Relaxed surfaces of HfMn3Rh4 (Im-3m)

Miller indices refer to the conventional cell with roughly a = 6.2 Å. A slab's termination, or an adsorbate's site, needn't be the most stable one. Unless it was free, the lattice is the bulk crystal's, which may come from another functional.

A (110) slab (3 Hf, 9 Mn and 12 Rh atoms, net moment 42.3 μB), relaxed in r2SCAN with the first 8 atoms held:
24
Lattice="5.3583 0 0 -1.7861 5.0519 0 0 0 25.9377" pbc="T T F"
Mn 0 0 11.875
Rh 2.679 0 11.875
Rh -0.893 2.526 11.875
Hf 1.786 2.526 11.875
Rh 0.893 1.263 14.063
Mn 3.572 1.263 14.063
Mn 0 3.789 14.063
Rh 2.679 3.789 14.063
Hf 0 0 7.481
Mn 1.786 2.526 7.488
Rh 2.679 0 7.619
Rh -0.893 2.526 7.619
Rh 0.882 1.247 9.666
Mn 3.564 1.268 9.7
Mn 0.008 3.783 9.7
Rh 2.69 3.804 9.666
Hf 0 0 16.279
Rh 2.679 0 16.253
Rh -0.893 2.526 16.253
Mn 1.786 2.526 16.258
Rh 0.89 1.258 18.352
Mn 3.537 1.288 18.44
Mn 0.035 3.764 18.44
Rh 2.683 3.794 18.352

A (211) slab (5 Hf, 15 Mn and 20 Rh atoms, net moment 70.8 μB), relaxed in r2SCAN:
40
Lattice="5.3583 0 0 0 8.7501 0 0 0 27.6297" pbc="T T F"
Mn 0.047 2.203 7.61
Rh 2.746 2.134 7.713
Mn 3.53 4.409 8.745
Hf 3.529 8.702 8.719
Rh 0.846 4.347 8.843
Rh 0.837 0.044 8.861
Rh 4.431 2.164 10.047
Mn 1.79 6.566 10.006
Rh 4.457 6.59 9.995
Mn 1.771 2.196 10.057
Rh 2.688 4.387 11.292
Hf 5.356 4.386 11.269
Rh 2.688 8.744 11.26
Mn 5.353 8.741 11.297
Mn 3.582 6.569 12.539
Rh 0.888 2.186 12.555
Mn 3.57 2.191 12.562
Rh 0.905 6.564 12.55
Hf 1.786 0 13.815
Rh 4.465 0 13.815
Mn 1.786 4.375 13.815
Rh 4.465 4.383 13.815
Mn 0.003 2.191 15.068
Rh 2.684 2.186 15.075
Rh 2.667 6.564 15.08
Mn 5.349 6.569 15.091
Rh 0.884 4.387 16.338
Mn 3.577 8.741 16.332
Hf 3.574 4.386 16.361
Rh 0.884 8.744 16.369
Mn 1.801 2.196 17.572
Rh 4.5 2.164 17.583
Mn 1.782 6.566 17.624
Rh 4.474 6.59 17.635
Rh 2.735 0.044 18.769
Rh 2.726 4.347 18.787
Mn 0.042 4.409 18.885
Hf 0.043 8.702 18.911
Rh 0.826 2.134 19.917
Mn 3.525 2.203 20.02

A (321) slab (7 Hf, 21 Mn and 28 Rh atoms, net moment 99.2 μB), relaxed in r2SCAN with the first 24 atoms held:
56
Lattice="5.3583 0 0 -1.7861 13.366 0 0 0 27.4021" pbc="T T F"
Hf 0 2.864 11.634
Rh 2.679 2.864 11.634
Rh -0.893 9.547 11.634
Mn 1.786 9.547 11.634
Rh 0.893 0.477 12.461
Mn 3.572 0.477 12.461
Mn 0 7.16 12.461
Rh 2.679 7.16 12.461
Rh 0.893 4.774 13.288
Mn 3.572 4.774 13.288
Hf 0 11.457 13.288
Rh 2.679 11.457 13.288
Mn 1.786 2.387 14.114
Rh 4.465 2.387 14.114
Rh 0.893 9.07 14.114
Mn 3.572 9.07 14.114
Mn 0 0 14.941
Rh 2.679 0 14.941
Rh -0.893 6.683 14.941
Hf 1.786 6.683 14.941
Mn 0 4.296 15.768
Rh 2.679 4.296 15.768
Rh -0.893 10.979 15.768
Mn 1.786 10.979 15.768
Mn 0.056 1.433 7.613
Rh 2.759 1.341 7.702
Hf 1.762 12.397 8.308
Rh -0.935 12.433 8.446
Mn 3.524 3.394 9.149
Mn -0.005 10.011 9.15
Rh 0.837 3.31 9.239
Rh 2.674 10.05 9.269
Rh 4.433 0.936 9.999
Mn 1.769 0.964 10.009
Hf 3.541 7.607 9.955
Rh 0.861 7.68 10.085
Mn 1.783 5.265 10.797
Rh 4.447 5.297 10.795
Rh 0.894 11.935 10.79
Mn 3.569 11.932 10.827
Rh 0.898 1.912 16.588
Hf 3.58 1.917 16.615
Mn 0.006 8.583 16.605
Rh 2.696 8.601 16.61
Rh 0.949 6.18 17.334
Mn 3.63 6.229 17.443
Mn 0.014 12.889 17.391
Rh 2.712 12.852 17.397
Mn 1.755 3.841 18.241
Rh 4.473 3.792 18.156
Rh 0.944 10.549 18.158
Hf 3.613 10.425 18.267
Rh 2.692 1.401 18.977
Mn 0.027 1.407 19.07
Rh -0.961 12.366 19.683
Mn 1.737 12.429 19.796

A (111) slab (6 Hf, 18 Mn and 24 Rh atoms, net moment 86 μB), relaxed in r2SCAN with the first 20 atoms held:
48
Lattice="8.7501 0 0 4.3751 7.5778 0 0 0 25.7167" pbc="T T F"
Rh 0 0 11.072
Rh 4.375 0 11.072
Rh 2.188 3.789 11.072
Rh 6.563 3.789 11.072
Mn 2.188 1.263 11.965
Mn 6.563 1.263 11.965
Mn 4.375 5.052 11.965
Hf 8.75 5.052 11.965
Rh 4.375 2.526 12.858
Rh 8.75 2.526 12.858
Rh 6.563 6.315 12.858
Rh 10.938 6.315 12.858
Hf 0 0 13.751
Mn 4.375 0 13.751
Mn 2.188 3.789 13.751
Mn 6.563 3.789 13.751
Rh 2.188 1.263 14.644
Rh 6.563 1.263 14.644
Rh 4.375 5.052 14.644
Rh 8.75 5.052 14.644
Rh 8.773 2.417 7.762
Rh 6.48 6.389 7.762
Mn 6.551 3.782 8.397
Mn 10.931 3.841 8.448
Mn 8.792 7.546 8.448
Hf 13.074 7.548 8.398
Rh 2.187 1.262 9.316
Rh 8.72 5.035 9.302
Rh 6.583 1.274 9.36
Rh 4.395 5.064 9.36
Hf 4.374 2.525 10.097
Mn 10.923 6.306 10.142
Mn 8.762 2.523 10.227
Mn 6.566 6.327 10.227
Hf 4.382 2.53 15.513
Mn 10.928 6.31 15.491
Mn 8.762 2.528 15.592
Mn 6.57 6.324 15.592
Rh 6.606 3.814 16.408
Rh 10.926 3.819 16.448
Rh 8.77 7.553 16.448
Rh 13.103 7.565 16.367
Mn 2.138 1.234 17.266
Mn 6.643 1.287 17.304
Hf 8.739 5.046 17.28
Mn 4.436 5.109 17.304
Rh 4.39 2.534 17.975
Rh 10.86 6.27 17.965
